Relaxed surfaces of CrMoO4 (C2/m)

Miller indices refer to the conventional cell with roughly a = 12.2 Å, b = 3.8 Å, c = 6.5 Å, beta = 107.5°. A slab's termination, or an adsorbate's site, needn't be the most stable one. Unless it was free, the lattice is the bulk crystal's, which may come from another functional.

A (010) slab with O2H added as an adsorbate (16 Cr, 1 H, 16 Mo and 66 O atoms, net moment 1 μB), relaxed in r2SCAN+U with the first 24 atoms held:
99
Lattice="12.1516 0 0 -3.7847 12.3411 0 0 0 20.4702" pbc="T T F"
O 10.336 0.105 5.594
O -0.081 6.069 5.599
O 8.448 6.275 5.6
O -1.969 12.239 5.592
O 0.003 2.356 5.675
O 10.256 3.816 5.667
O -1.89 8.53 5.663
O 8.363 9.99 5.68
Cr 1.924 1.916 5.781
Cr 8.336 4.259 5.781
Cr 0.03 8.086 5.781
Cr 6.442 10.429 5.783
Mo 10.26 1.797 6.064
O 8.347 2.228 6.052
O 1.911 3.947 6.054
Mo -0.003 4.376 6.066
Mo 8.369 7.969 6.064
O 6.456 8.397 6.05
O 0.02 10.116 6.055
Mo -1.893 10.548 6.064
O 3.935 1.835 6.158
O 6.326 4.339 6.159
O 2.04 8.004 6.159
O 4.431 10.509 6.158
Mo 4.293 1.656 7.857
Cr 2.288 4.139 7.939
Mo 5.975 4.512 7.857
O 2.514 6.057 7.933
Mo 2.414 7.805 7.883
Mo 4.065 10.682 7.856
O 7.807 0.083 7.999
O 9.973 1.858 7.958
Cr 8.006 2.024 7.96
O 6.031 2.217 8.031
O 4.237 3.928 8.014
O 0.307 4.302 7.977
O 5.91 6.243 8.02
O 8.081 8.012 7.951
Cr 6.115 8.206 7.956
O 0.394 8.329 7.987
O 4.144 8.406 8.024
O 2.331 10.133 8.007
O 6.058 10.191 8.035
Cr 0.366 10.309 7.954
O -1.605 10.497 7.959
O 0.561 12.264 8.015
O 2.313 2.145 8.051
O 7.92 4.024 8.073
O -0.237 6.226 9.824
O 1.961 7.889 9.847
O 1.713 0.061 9.921
O 3.875 1.833 9.942
O -0.073 2.246 9.932
O 8.378 2.151 9.881
O 1.902 4.008 9.9
O 10.26 3.961 9.932
O 8.492 6.103 9.949
Cr 0.03 8.155 9.888
O 6.498 8.333 9.875
O -1.971 8.402 9.913
O 8.4 10.126 9.938
O -0.04 10.183 9.91
O 4.492 10.54 9.92
O 6.634 12.28 9.912
Cr 1.922 1.998 9.967
Cr 8.289 4.147 9.994
O 6.339 4.353 9.997
Mo -0.161 4.498 10.007
Cr 6.431 10.33 9.96
Mo 10.326 1.664 10.096
Mo 8.434 7.842 10.104
Mo -2.011 10.663 10.089
O 2.256 10.088 11.532
O 0.288 4.383 11.707
Mo 4.231 1.785 11.814
O 9.944 1.817 11.794
Cr 2.297 4.349 11.784
O 8.071 8.027 11.801
O 0.312 8.383 11.784
O -1.627 10.5 11.787
Mo 4.129 10.587 11.798
O 2.326 2.261 11.886
O 4.165 3.919 11.873
O 7.945 3.923 11.905
Mo 6.054 4.452 11.881
Mo 2.222 7.985 11.936
O 6.064 10.144 11.861
Cr 0.434 10.346 11.961
O 4.303 0.049 12.082
Cr 7.928 1.917 12.231
Cr 6.043 8.167 12.219
O 2.372 6.149 12.275
O 5.982 6.108 12.426
O 4.106 8.672 12.395
O 4.031 12.223 12.438
O 5.974 2.446 12.472
O 0.825 10.061 13.812
O 1.647 8.846 13.979
H 0.987 8.261 14.378

A (010) slab (16 Cr, 16 Mo and 64 O atoms), relaxed in r2SCAN+U with the first 24 atoms held:
96
Lattice="12.1516 0 0 -3.7847 12.3411 0 0 0 20.4702" pbc="T T F"
O 10.336 0.105 5.594
O -0.081 6.069 5.599
O 8.448 6.275 5.6
O -1.969 12.239 5.592
O 0.003 2.356 5.675
O 10.256 3.816 5.667
O -1.89 8.53 5.663
O 8.363 9.99 5.68
Cr 1.924 1.916 5.781
Cr 8.336 4.259 5.781
Cr 0.03 8.086 5.781
Cr 6.442 10.429 5.783
Mo 10.26 1.797 6.064
O 8.347 2.228 6.052
O 1.911 3.947 6.054
Mo -0.003 4.376 6.066
Mo 8.369 7.969 6.064
O 6.456 8.397 6.05
O 0.02 10.116 6.055
Mo -1.893 10.548 6.064
O 3.935 1.835 6.158
O 6.326 4.339 6.159
O 2.04 8.004 6.159
O 4.431 10.509 6.158
Mo 4.301 1.647 7.875
Cr 2.287 4.137 7.932
Mo 5.973 4.51 7.858
Mo 2.408 7.817 7.875
Cr 0.394 10.308 7.933
Mo 4.08 10.681 7.858
O 7.814 0.076 8.014
O 9.977 1.848 7.954
Cr 8.009 2.027 7.96
O 2.291 2.151 8.013
O 6.037 2.226 8.028
O 4.236 3.954 7.993
O 0.304 4.313 7.972
O 2.487 6.074 7.974
O 5.922 6.247 8.014
O 8.084 8.019 7.954
Cr 6.116 8.198 7.959
O 0.397 8.321 8.014
O 4.144 8.396 8.028
O 2.342 10.123 7.993
O -1.589 10.483 7.971
O 0.594 12.245 7.974
O 7.937 4.019 8.057
O 6.044 10.189 8.055
O 1.695 0.057 9.868
O 3.862 1.825 9.865
Cr 1.933 1.988 9.934
O 8.392 2.149 9.879
O -0.074 2.237 9.915
O 1.898 4.003 9.885
O 10.273 3.967 9.929
O 8.51 6.099 9.934
O -0.2 6.228 9.869
O 1.968 7.994 9.864
Cr 0.04 8.159 9.934
O 6.499 8.321 9.878
O -1.968 8.409 9.915
O 8.38 10.137 9.929
O 0.005 10.173 9.886
O 6.618 12.269 9.934
Cr 8.304 4.144 9.981
O 6.364 4.351 9.97
Mo -0.15 4.492 10.022
Cr 6.411 10.315 9.98
O 4.471 10.523 9.968
Mo -2.042 10.662 10.022
Mo 10.33 1.659 10.1
Mo 8.437 7.83 10.1
O 0.298 4.338 11.714
Cr 2.33 4.276 11.744
O 2.284 10.127 11.75
Cr 0.438 10.446 11.744
O -1.595 10.509 11.714
Mo 4.23 1.752 11.844
O 9.967 1.837 11.798
O 4.175 3.958 11.756
Mo 2.339 7.922 11.843
O 8.074 8.008 11.798
O 2.315 2.254 11.857
O 7.971 3.938 11.885
Mo 6.054 4.431 11.858
O 0.422 8.424 11.857
O 6.078 10.108 11.884
Mo 4.161 10.603 11.857
Cr 7.948 1.957 12.247
O 2.431 6.113 12.17
Cr 6.055 8.128 12.247
O 0.536 12.283 12.17
O 6.002 2.477 12.49
O 5.991 6.076 12.457
O 4.11 8.65 12.491
O 4.098 12.247 12.46

A (010) slab with OH added as an adsorbate (16 Cr, 1 H, 16 Mo and 65 O atoms, net moment 1 μB), relaxed in r2SCAN+U with the first 24 atoms held:
98
Lattice="12.1516 0 0 -3.7847 12.3411 0 0 0 20.4702" pbc="T T F"
O 10.336 0.105 5.594
O -0.081 6.069 5.599
O 8.448 6.275 5.6
O -1.969 12.239 5.592
O 0.003 2.356 5.675
O 10.256 3.816 5.667
O -1.89 8.53 5.663
O 8.363 9.99 5.68
Cr 1.924 1.916 5.781
Cr 8.336 4.259 5.781
Cr 0.03 8.086 5.781
Cr 6.442 10.429 5.783
Mo 10.26 1.797 6.064
O 8.347 2.228 6.052
O 1.911 3.947 6.054
Mo -0.003 4.376 6.066
Mo 8.369 7.969 6.064
O 6.456 8.397 6.05
O 0.02 10.116 6.055
Mo -1.893 10.548 6.064
O 3.935 1.835 6.158
O 6.326 4.339 6.159
O 2.04 8.004 6.159
O 4.431 10.509 6.158
Mo 4.29 1.663 7.855
Cr 7.972 2.032 7.933
Mo 5.957 4.528 7.898
Mo 2.388 7.838 7.862
Cr 6.108 8.204 7.95
Mo 4.071 10.679 7.854
O 7.8 0.075 8.016
O 9.957 1.855 7.973
O 2.31 2.156 8.043
O 6.03 2.196 7.987
O 4.22 3.933 8.025
O 7.974 4.01 8.013
Cr 2.252 4.145 7.961
O 0.28 4.33 7.957
O 2.446 6.106 8.033
O 5.884 6.27 7.982
O 8.081 8.028 7.955
O 4.129 8.41 8.02
O 2.331 10.126 8.027
O 6.05 10.204 8.044
Cr 0.351 10.32 7.965
O -1.612 10.493 7.954
O 0.544 12.264 8.009
O 0.441 8.324 8.076
O 1.751 0.07 9.911
O 3.89 1.819 9.944
O -0.02 2.185 9.926
O 8.363 2.155 9.896
O 10.329 3.927 9.904
O 1.854 4.017 9.878
Cr 8.3 4.193 9.922
O 6.382 4.339 9.875
O 8.544 6.121 9.892
O -0.158 6.251 9.945
O -1.929 8.415 9.927
O 6.515 8.355 9.863
O 8.421 10.136 9.937
O -0.026 10.198 9.888
O 4.475 10.488 9.936
O 6.647 12.277 9.876
Mo 10.407 1.67 10.022
Cr 1.948 2.02 9.962
O 2.008 8.009 10.016
Cr 0.047 8.209 9.997
Cr 6.434 10.33 9.963
Mo -0.084 4.518 10.091
Mo 8.476 7.858 10.064
Mo -1.977 10.679 10.1
O 9.964 1.817 11.724
O 6.115 2.24 11.723
Mo 4.206 1.775 11.828
Cr 7.951 1.936 11.752
O 0.275 4.323 11.79
O 8.1 8.023 11.764
O -1.618 10.533 11.804
Mo 4.1 10.558 11.797
O 2.282 2.218 11.867
O 8.035 3.889 11.86
Mo 2.277 7.927 11.903
O 0.382 8.43 11.912
O 6.012 10.161 11.898
Cr 6.068 8.108 12.036
O 4.156 8.496 11.996
O 4.013 12.317 12.04
Mo 6.127 4.391 12.078
O 5.955 6.133 12.097
Cr 2.297 4.208 12.214
Cr 0.385 10.443 12.235
O 4.234 3.704 12.377
O 2.358 6.259 12.421
O 4.278 0.133 12.452
O 2.325 9.951 12.454
O 6.358 4.027 13.955
H 7.265 4.207 14.231

A (010) slab with OH added as an adsorbate (16 Cr, 1 H, 16 Mo and 65 O atoms, net moment 1 μB), relaxed in r2SCAN+U with the first 24 atoms held:
98
Lattice="12.1516 0 0 -3.7847 12.3411 0 0 0 20.4702" pbc="T T F"
O 10.336 0.105 5.594
O -0.081 6.069 5.599
O 8.448 6.275 5.6
O -1.969 12.239 5.592
O 0.003 2.356 5.675
O 10.256 3.816 5.667
O -1.89 8.53 5.663
O 8.363 9.99 5.68
Cr 1.924 1.916 5.781
Cr 8.336 4.259 5.781
Cr 0.03 8.086 5.781
Cr 6.442 10.429 5.783
Mo 10.26 1.797 6.064
O 8.347 2.228 6.052
O 1.911 3.947 6.054
Mo -0.003 4.376 6.066
Mo 8.369 7.969 6.064
O 6.456 8.397 6.05
O 0.02 10.116 6.055
Mo -1.893 10.548 6.064
O 3.935 1.835 6.158
O 6.326 4.339 6.159
O 2.04 8.004 6.159
O 4.431 10.509 6.158
Mo 4.292 1.664 7.854
Cr 7.973 2.04 7.926
Mo 5.953 4.529 7.894
Mo 2.391 7.834 7.858
Cr 6.072 8.203 7.923
Mo 4.063 10.698 7.872
O 7.777 0.098 7.976
O 9.959 1.861 7.967
O 2.312 2.155 8.045
O 6.029 2.206 7.983
O 4.217 3.935 8.021
O 7.986 4.02 7.991
Cr 2.252 4.144 7.958
O 0.281 4.33 7.955
O 2.446 6.1 8.019
O 5.869 6.275 7.969
O 8.06 8.035 7.976
O 4.128 8.397 7.992
O 2.328 10.122 8.03
O 6.076 10.195 8.01
Cr 0.357 10.32 7.96
O -1.612 10.491 7.956
O 0.549 12.265 8.008
O 0.432 8.324 8.063
O 6.396 4.335 9.834
O 1.744 0.078 9.918
O 3.894 1.822 9.943
O -0.011 2.206 9.92
O 8.371 2.172 9.878
O 10.336 3.935 9.902
O 1.864 4.025 9.877
Cr 8.312 4.19 9.906
O 8.573 6.118 9.851
O -0.142 6.252 9.94
O 6.465 8.348 9.875
O -1.904 8.377 9.938
O 8.443 10.107 9.914
O -0.024 10.199 9.879
Cr 6.439 10.364 9.919
O 4.509 10.519 9.868
O 6.679 12.288 9.853
Mo 10.415 1.684 10.009
Cr 1.955 2.03 9.967
Mo 8.52 7.851 10.006
O 2.008 8.002 9.98
Cr 0.066 8.207 9.987
Mo -0.073 4.518 10.095
Mo -1.961 10.692 10.097
O 9.974 1.824 11.706
Cr 7.955 1.905 11.734
O 6.111 2.304 11.696
O 8.048 7.999 11.701
Cr 6.032 8.111 11.71
Mo 4.218 1.783 11.827
O 8.03 3.93 11.844
O 0.286 4.331 11.793
O 4.198 8.388 11.786
O -1.592 10.532 11.796
Mo 4.126 10.601 11.839
O 2.295 2.229 11.871
O 5.943 6.162 11.895
Mo 2.304 7.921 11.867
O 0.398 8.43 11.893
O 6.055 10.074 11.854
Mo 6.137 4.407 12.039
O 7.823 0.072 12.153
Cr 2.31 4.22 12.225
Cr 0.429 10.425 12.242
O 4.318 0.137 12.439
O 4.245 3.714 12.386
O 2.361 6.274 12.452
O 2.371 9.885 12.495
O 6.356 4.185 13.928
H 7.278 4.316 14.182

A (010) slab with O added as an adsorbate (16 Cr, 16 Mo and 65 O atoms), relaxed in r2SCAN+U with the first 24 atoms held:
97
Lattice="12.1516 0 0 -3.7847 12.3411 0 0 0 20.4702" pbc="T T F"
O 10.336 0.105 5.594
O -0.081 6.069 5.599
O 8.448 6.275 5.6
O -1.969 12.239 5.592
O 0.003 2.356 5.675
O 10.256 3.816 5.667
O -1.89 8.53 5.663
O 8.363 9.99 5.68
Cr 1.924 1.916 5.781
Cr 8.336 4.259 5.781
Cr 0.03 8.086 5.781
Cr 6.442 10.429 5.783
Mo 10.26 1.797 6.064
O 8.347 2.228 6.052
O 1.911 3.947 6.054
Mo -0.003 4.376 6.066
Mo 8.369 7.969 6.064
O 6.456 8.397 6.05
O 0.02 10.116 6.055
Mo -1.893 10.548 6.064
O 3.935 1.835 6.158
O 6.326 4.339 6.159
O 2.04 8.004 6.159
O 4.431 10.509 6.158
Mo 4.289 1.675 7.851
Cr 7.971 2.043 7.932
Mo 5.94 4.542 7.904
Mo 2.386 7.842 7.862
Cr 6.104 8.207 7.949
Mo 4.071 10.683 7.853
O 7.807 0.078 8.02
O 9.958 1.86 7.981
O 6.031 2.175 7.969
O 4.201 3.912 8.014
O 8.004 4.013 7.995
Cr 2.249 4.146 7.963
O 0.272 4.33 7.962
O 2.444 6.109 8.036
O 5.855 6.288 7.955
O 8.077 8.033 7.955
O 4.124 8.421 8.025
O 2.328 10.135 8.027
O 6.047 10.213 8.048
Cr 0.35 10.33 7.968
O -1.615 10.499 7.956
O 0.525 12.275 8.026
O 2.304 2.154 8.06
O 0.441 8.33 8.076
O 6.376 4.319 9.764
O 1.757 0.08 9.927
O -0.022 2.189 9.934
O 8.343 2.163 9.908
O 10.319 3.937 9.922
O 1.854 4.024 9.881
Cr 8.256 4.201 9.91
O 8.524 6.122 9.877
O -0.167 6.257 9.939
O -1.934 8.418 9.92
O 6.512 8.357 9.864
O 8.42 10.145 9.937
O -0.027 10.201 9.89
O 4.475 10.489 9.947
O 6.643 12.286 9.886
Mo 10.402 1.68 10.017
O 3.906 1.838 9.98
Cr 1.955 2.034 9.973
O 2.005 8.014 10.021
Cr 0.042 8.213 9.995
Cr 6.436 10.331 9.965
Mo -0.094 4.525 10.088
Mo 8.471 7.857 10.057
Mo -1.98 10.686 10.098
O 9.953 1.836 11.724
Cr 7.963 1.936 11.77
O 0.284 4.34 11.787
O 8.1 8.012 11.76
O -1.624 10.529 11.802
Mo 4.125 10.555 11.806
Mo 4.204 1.786 11.853
O 2.306 2.263 11.888
O 6.127 2.272 11.933
O 7.955 3.913 11.887
Mo 2.275 7.95 11.906
O 0.374 8.431 11.911
O 6.027 10.146 11.898
O 4.164 8.503 12.035
O 4.027 12.319 12.049
Cr 6.078 8.076 12.059
Cr 2.298 4.257 12.215
O 5.993 6.072 12.183
Cr 0.377 10.439 12.223
O 4.265 0.133 12.425
O 4.272 3.757 12.43
O 2.36 6.285 12.444
O 2.317 9.961 12.434
Mo 6.162 4.343 12.487
O 6.416 4.231 14.14

A (010) slab with O added as an adsorbate (16 Cr, 16 Mo and 65 O atoms, net moment 2 μB), relaxed in r2SCAN+U with the first 24 atoms held:
97
Lattice="12.1516 0 0 -3.7847 12.3411 0 0 0 20.4702" pbc="T T F"
O 10.336 0.105 5.594
O -0.081 6.069 5.599
O 8.448 6.275 5.6
O -1.969 12.239 5.592
O 0.003 2.356 5.675
O 10.256 3.816 5.667
O -1.89 8.53 5.663
O 8.363 9.99 5.68
Cr 1.924 1.916 5.781
Cr 8.336 4.259 5.781
Cr 0.03 8.086 5.781
Cr 6.442 10.429 5.783
Mo 10.26 1.797 6.064
O 8.347 2.228 6.052
O 1.911 3.947 6.054
Mo -0.003 4.376 6.066
Mo 8.369 7.969 6.064
O 6.456 8.397 6.05
O 0.02 10.116 6.055
Mo -1.893 10.548 6.064
O 3.935 1.835 6.158
O 6.326 4.339 6.159
O 2.04 8.004 6.159
O 4.431 10.509 6.158
Mo 4.292 1.672 7.85
Cr 7.972 2.047 7.926
Mo 5.938 4.539 7.9
O 5.846 6.288 7.947
Mo 2.391 7.836 7.857
Cr 6.069 8.204 7.922
Mo 4.065 10.7 7.872
O 7.784 0.099 7.98
O 9.96 1.864 7.973
O 6.03 2.19 7.97
O 4.202 3.916 8.013
O 8.008 4.021 7.976
Cr 2.25 4.144 7.959
O 0.275 4.331 7.959
O 2.446 6.102 8.02
O 8.057 8.041 7.976
O 4.125 8.406 7.995
O 2.328 10.129 8.03
O 6.075 10.2 8.014
Cr 0.357 10.326 7.961
O -1.613 10.496 7.958
O 0.536 12.272 8.021
O 2.308 2.152 8.059
O 0.434 8.329 8.063
O 6.39 4.327 9.755
O 8.561 6.121 9.832
O 1.753 0.086 9.933
O -0.011 2.207 9.926
O 8.354 2.18 9.889
O 10.328 3.943 9.914
O 1.865 4.03 9.878
Cr 8.276 4.2 9.892
O -0.148 6.257 9.936
O 6.464 8.346 9.88
O -1.904 8.381 9.929
O 8.443 10.115 9.915
O -0.023 10.202 9.88
Cr 6.439 10.362 9.923
O 4.509 10.519 9.876
O 6.672 12.293 9.865
Mo 10.412 1.691 10.005
O 3.911 1.837 9.968
Cr 1.964 2.042 9.976
Mo 8.521 7.852 9.999
O 2.008 8.003 9.981
Cr 0.065 8.209 9.984
Mo -0.082 4.524 10.09
Mo -1.962 10.697 10.096
O 9.972 1.841 11.706
O 8.057 7.993 11.696
Cr 6.045 8.086 11.721
Mo 4.231 1.794 11.838
Cr 7.971 1.903 11.754
O 0.293 4.34 11.787
O 4.206 8.379 11.797
O -1.593 10.525 11.795
Mo 4.141 10.594 11.844
O 2.328 2.266 11.887
O 6.131 2.327 11.888
O 7.966 3.962 11.855
Mo 2.307 7.932 11.865
O 0.399 8.433 11.89
O 6.062 10.058 11.858
O 5.983 6.131 11.972
O 7.845 0.071 12.154
Cr 2.313 4.263 12.208
Cr 0.428 10.421 12.228
O 4.315 0.133 12.391
O 4.284 3.789 12.364
Mo 6.174 4.397 12.367
O 2.357 6.29 12.468
O 2.375 9.89 12.486
O 6.394 4.376 14.028

A (010) slab with O2H added as an adsorbate (16 Cr, 1 H, 16 Mo and 66 O atoms, net moment 1 μB), relaxed in r2SCAN+U with the first 24 atoms held:
99
Lattice="12.1516 0 0 -3.7847 12.3411 0 0 0 20.4702" pbc="T T F"
O 10.336 0.105 5.594
O -0.081 6.069 5.599
O 8.448 6.275 5.6
O -1.969 12.239 5.592
O 0.003 2.356 5.675
O 10.256 3.816 5.667
O -1.89 8.53 5.663
O 8.363 9.99 5.68
Cr 1.924 1.916 5.781
Cr 8.336 4.259 5.781
Cr 0.03 8.086 5.781
Cr 6.442 10.429 5.783
Mo 10.26 1.797 6.064
O 8.347 2.228 6.052
O 1.911 3.947 6.054
Mo -0.003 4.376 6.066
Mo 8.369 7.969 6.064
O 6.456 8.397 6.05
O 0.02 10.116 6.055
Mo -1.893 10.548 6.064
O 3.935 1.835 6.158
O 6.326 4.339 6.159
O 2.04 8.004 6.159
O 4.431 10.509 6.158
Mo 4.299 1.648 7.874
Cr 2.289 4.141 7.932
Mo 5.971 4.511 7.857
Mo 2.407 7.817 7.879
O 8.084 8.015 7.95
Cr 0.393 10.307 7.931
Mo 4.075 10.688 7.863
O 7.792 0.086 7.983
O 9.972 1.848 7.955
Cr 8.003 2.026 7.955
O 2.289 2.153 8.015
O 6.032 2.227 8.029
O 4.231 3.952 7.991
O 0.303 4.312 7.979
O 2.486 6.072 7.964
O 5.921 6.246 8.017
Cr 6.114 8.201 7.954
O 0.391 8.321 8.001
O 4.141 8.391 8.03
O 2.34 10.111 8.008
O 6.054 10.189 8.044
O -1.594 10.49 7.965
O 0.593 12.247 7.978
O 7.933 4.02 8.058
O 1.684 0.062 9.858
O 3.855 1.827 9.874
Cr 1.924 1.985 9.924
O 8.383 2.141 9.875
O -0.078 2.242 9.909
O 1.895 4.009 9.895
O 10.261 3.959 9.931
O 8.509 6.088 9.93
O -0.238 6.22 9.866
O 1.938 7.924 9.877
Cr 0.022 8.144 9.915
O 6.515 8.32 9.869
O -1.971 8.415 9.891
O 8.377 10.138 9.932
O -0.021 10.167 9.872
O 4.497 10.581 9.921
O 6.64 12.268 9.921
Cr 8.294 4.136 9.98
O 6.35 4.335 9.969
Mo -0.165 4.486 10.015
Cr 6.405 10.321 9.982
Mo -2.051 10.665 10.018
Mo 10.326 1.653 10.092
Mo 8.442 7.823 10.087
O 2.261 10.091 11.471
O 0.292 4.329 11.712
Cr 0.426 10.425 11.721
O -1.604 10.519 11.711
Mo 4.23 1.73 11.847
O 9.955 1.817 11.79
O 4.149 3.952 11.8
Cr 2.308 4.217 11.752
O 8.088 8.009 11.786
O 0.359 8.431 11.828
O 4.141 8.452 11.847
Mo 4.097 10.561 11.817
O 2.297 2.256 11.86
O 7.958 3.915 11.884
Mo 6.047 4.411 11.855
Mo 2.278 7.923 11.891
O 6.034 10.103 11.887
O 2.379 6.164 12.084
Cr 6.048 8.094 12.119
Cr 7.928 1.922 12.216
O 0.552 12.263 12.177
O 6.002 6.06 12.429
O 4.032 12.24 12.361
O 5.989 2.451 12.491
O 2.284 8.76 13.703
O 3.404 9.708 13.911
H 2.959 10.35 14.483

A (010) slab with O2H added as an adsorbate (16 Cr, 1 H, 16 Mo and 66 O atoms, net moment 3 μB), relaxed in r2SCAN+U with the first 24 atoms held:
99
Lattice="12.1516 0 0 -3.7847 12.3411 0 0 0 20.4702" pbc="T T F"
O 10.336 0.105 5.594
O -0.081 6.069 5.599
O 8.448 6.275 5.6
O -1.969 12.239 5.592
O 0.003 2.356 5.675
O 10.256 3.816 5.667
O -1.89 8.53 5.663
O 8.363 9.99 5.68
Cr 1.924 1.916 5.781
Cr 8.336 4.259 5.781
Cr 0.03 8.086 5.781
Cr 6.442 10.429 5.783
Mo 10.26 1.797 6.064
O 8.347 2.228 6.052
O 1.911 3.947 6.054
Mo -0.003 4.376 6.066
Mo 8.369 7.969 6.064
O 6.456 8.397 6.05
O 0.02 10.116 6.055
Mo -1.893 10.548 6.064
O 3.935 1.835 6.158
O 6.326 4.339 6.159
O 2.04 8.004 6.159
O 4.431 10.509 6.158
Mo 4.292 1.658 7.853
Cr 7.963 2.037 7.924
Mo 5.954 4.533 7.87
Mo 2.402 7.835 7.872
Cr 6.073 8.218 7.921
Mo 4.044 10.71 7.889
O 7.748 0.118 7.95
O 9.948 1.863 7.974
O 2.328 2.149 8.047
O 6.024 2.232 7.993
O 4.223 3.95 8.027
O 7.968 4.034 8.007
Cr 2.258 4.149 7.954
O 0.288 4.326 7.956
O 2.45 6.092 8.007
O 5.88 6.274 7.97
O 8.067 8.038 7.976
O 4.137 8.384 7.978
O 2.312 10.113 8.002
O 6.104 10.197 7.976
Cr 0.358 10.308 7.954
O -1.619 10.488 7.957
O 0.554 12.265 8.012
O 0.404 8.318 8.054
O 4.5 10.532 9.791
O 1.742 0.068 9.913
O -0.008 2.201 9.889
O 8.363 2.197 9.882
O 1.874 4.004 9.87
O 10.333 3.953 9.872
Cr 8.331 4.21 9.909
O 6.4 4.36 9.867
O 8.561 6.131 9.857
O -0.123 6.248 9.935
O 2.034 8.008 9.944
O 6.447 8.349 9.869
O 8.43 10.1 9.91
O -0.035 10.186 9.874
Cr 6.394 10.371 9.889
O 6.669 12.295 9.862
Mo 10.416 1.689 9.994
O 3.907 1.824 9.959
Cr 1.959 2.013 9.962
Mo 8.513 7.868 10.007
Cr 0.11 8.194 9.97
O -1.9 8.365 9.957
Mo -0.074 4.514 10.072
Mo -1.976 10.678 10.084
O 9.983 1.895 11.692
Cr 7.973 2 11.734
O 8.023 8.01 11.698
Cr 6.024 8.073 11.723
O 4.119 8.393 11.712
Mo 4.222 1.762 11.841
O 6.122 2.238 11.795
O 0.266 4.288 11.768
Mo 6.023 4.441 11.835
O 6.013 10.087 11.806
O 2.382 10.205 11.777
O -1.591 10.512 11.783
O 2.295 2.202 11.872
O 7.958 3.96 11.851
O 0.5 8.424 11.905
O 7.952 0.079 11.951
Mo 2.332 7.906 11.953
Cr 2.3 4.179 12.142
O 2.367 6.169 12.106
Cr 0.448 10.481 12.082
Mo 4.164 10.651 12.08
O 5.911 6.251 12.151
O 4.252 3.713 12.445
O 4.281 0.127 12.454
O 2.416 8.309 13.782
O 4.185 10.362 13.763
H 2.989 9.055 14.064

A (010) slab with O2H added as an adsorbate (16 Cr, 1 H, 16 Mo and 66 O atoms, net moment 1 μB), relaxed in r2SCAN+U with the first 24 atoms held:
99
Lattice="12.1516 0 0 -3.7847 12.3411 0 0 0 20.4702" pbc="T T F"
O 10.336 0.105 5.594
O -0.081 6.069 5.599
O 8.448 6.275 5.6
O -1.969 12.239 5.592
O 0.003 2.356 5.675
O 10.256 3.816 5.667
O -1.89 8.53 5.663
O 8.363 9.99 5.68
Cr 1.924 1.916 5.781
Cr 8.336 4.259 5.781
Cr 0.03 8.086 5.781
Cr 6.442 10.429 5.783
Mo 10.26 1.797 6.064
O 8.347 2.228 6.052
O 1.911 3.947 6.054
Mo -0.003 4.376 6.066
Mo 8.369 7.969 6.064
O 6.456 8.397 6.05
O 0.02 10.116 6.055
Mo -1.893 10.548 6.064
O 3.935 1.835 6.158
O 6.326 4.339 6.159
O 2.04 8.004 6.159
O 4.431 10.509 6.158
Mo 4.297 1.668 7.855
O 9.977 1.852 7.947
Cr 8.007 2.041 7.946
Mo 5.965 4.518 7.88
Mo 2.404 7.814 7.86
Cr 6.075 8.2 7.928
Cr 0.398 10.318 7.943
Mo 4.071 10.705 7.877
O 7.781 0.1 7.965
O 2.309 2.148 8.036
O 6.032 2.208 7.996
O 4.225 3.929 8.023
O 7.962 4.027 8.029
Cr 2.25 4.135 7.957
O 0.282 4.324 7.952
O 2.469 6.077 7.974
O 5.881 6.262 7.984
O 8.06 8.028 7.97
O 0.406 8.33 8.027
O 4.133 8.387 8.01
O 2.333 10.109 8.025
O 6.06 10.191 8.022
O -1.589 10.49 7.982
O 0.562 12.266 8.019
O 1.699 0.077 9.897
O 3.873 1.848 9.942
O -0.048 2.247 9.916
O 8.408 2.157 9.865
O 10.302 3.943 9.943
O 1.862 4.019 9.88
O 6.372 4.325 9.881
O 8.551 6.09 9.874
O -0.196 6.222 9.906
O 1.941 7.901 9.902
Cr 0.031 8.14 9.934
O 6.475 8.334 9.872
O -1.941 8.397 9.889
O 8.393 10.137 9.901
O 0.009 10.185 9.911
Cr 6.4 10.368 9.938
O 4.491 10.591 9.899
O 6.654 12.291 9.902
Cr 1.922 2.036 9.962
Cr 8.298 4.139 9.969
Mo 8.49 7.816 10.013
Mo -2.043 10.688 10.018
Mo 10.355 1.688 10.081
Mo -0.099 4.485 10.094
O 4.163 8.367 11.448
Cr 6.009 8.049 11.722
O 8.046 7.982 11.705
O -1.606 10.486 11.716
Mo 4.211 1.713 11.807
O 9.991 1.846 11.781
O 0.271 4.335 11.792
Mo 2.36 7.899 11.798
O 2.268 10.051 11.8
O 6.071 10.053 11.842
Cr 0.407 10.363 11.786
O 2.278 2.208 11.865
O 6.053 2.197 11.881
O 7.907 3.961 11.893
Mo 5.997 4.414 11.86
O 0.389 8.431 11.854
Mo 4.167 10.568 11.915
Cr 7.949 1.923 12.066
Cr 2.291 4.192 12.199
O 5.867 6.232 12.181
O 0.457 12.329 12.214
O 2.37 6.228 12.331
O 4.093 12.277 12.268
O 4.213 3.689 12.453
O 4.129 9.651 13.705
O 2.983 8.725 13.854
H 3.385 8.078 14.453
